Relaxed structures from a DFT study of the aqueous oxidation of the Si-H bond of Si(GeH3)3-H (a cluster model of SiGe) by HO2⁻; 3 further explicit waters, multistep oxidation

They can include metastable forms and fragments. Learned potentials proposed many of the starting structures.

The reactants' complex (3 Ge, 17 H, 5 O and 1 Si atoms, charge -1, singlet), relaxed in B3LYP-D4 in a continuum of water:
26
pbc="F F F"
Ge 0.479 -2.106 2.941
Si -1.243 -1.115 1.611
Ge -1.049 1.267 1.64
Ge -1.207 -2.069 -0.581
H -2.555 -1.46 2.233
O 0.763 0.842 -1.677
O 1.042 0.117 -2.917
O 1.957 3.167 -2.015
O -1.638 1.798 -2.194
O 2.624 -0.073 -0.051
H 1.869 -1.815 2.339
H 0.31 -3.639 3.015
H 0.463 -1.55 4.381
H 0.282 1.748 1.038
H -1.128 1.773 3.098
H -2.208 1.921 0.856
H -1.728 -3.522 -0.518
H -2.092 -1.285 -1.57
H 0.228 -2.116 -1.144
H 0.75 -0.786 -2.704
H 1.492 2.28 -1.906
H 1.326 3.719 -2.498
H -0.731 1.427 -1.959
H -2.085 1.899 -1.341
H 2.197 -0.685 0.567
H 1.882 0.262 -0.644

The products' complex (3 Ge, 17 H, 5 O and 1 Si atoms, charge -1, singlet), relaxed in B3LYP-D4 in a continuum of water:
26
pbc="F F F"
Ge 1.499 1.129 -2.433
Si 0.726 0.368 -0.287
Ge 0.221 2.322 1.023
Ge 2.584 -0.721 0.786
H -2.109 -1.442 2.324
O -0.555 -0.615 -0.416
O -0.777 -2.428 1.505
O -2.836 -0.828 2.572
O -0.945 -1.799 -2.766
O -2.916 0.479 0.08
H 1.853 -0.054 -3.368
H 0.433 1.973 -3.173
H 2.768 2.007 -2.316
H -0.981 3.11 0.443
H -0.151 1.963 2.483
H 1.414 3.307 1.092
H 3.78 0.238 1.002
H 3.114 -1.923 -0.034
H 2.195 -1.277 2.179
H -0.664 -1.761 0.761
H -2.955 -0.293 1.755
H 0.058 -2.389 1.996
H -0.788 -1.356 -1.882
H -0.184 -1.536 -3.305
H -2.019 0.089 -0.15
H -2.764 1.435 0.13

An intermediate (3 Ge, 17 H, 5 O and 1 Si atoms, charge -1, singlet), relaxed in B3LYP-D4 in a continuum of water:
26
pbc="F F F"
Ge 0.819 1.965 0.999
Si 1.087 -0.135 -0.148
Ge 3.15 0.809 -1.374
Ge -0.029 -0.421 -2.247
H 1.96 -1.236 0.351
O -0.34 -0.768 0.904
O -0.558 -2.199 0.711
O -0.134 -0.607 3.62
O -2.797 0.408 0.652
O -3.179 -2.183 -0.169
H 0.733 3.098 -0.053
H 2.074 2.269 1.854
H -0.402 2.133 1.938
H 4.33 1.269 -0.444
H 3.874 -0.237 -2.297
H 3.014 2.041 -2.338
H 0.798 -1.296 -3.224
H -0.175 0.957 -2.941
H -1.449 -1.038 -2.199
H -1.486 -2.229 0.359
H -0.199 -0.646 2.633
H -0.082 0.341 3.814
H -1.868 0.081 0.757
H -2.749 1.073 -0.051
H -3.236 -1.218 0.031
H -3.157 -2.231 -1.137
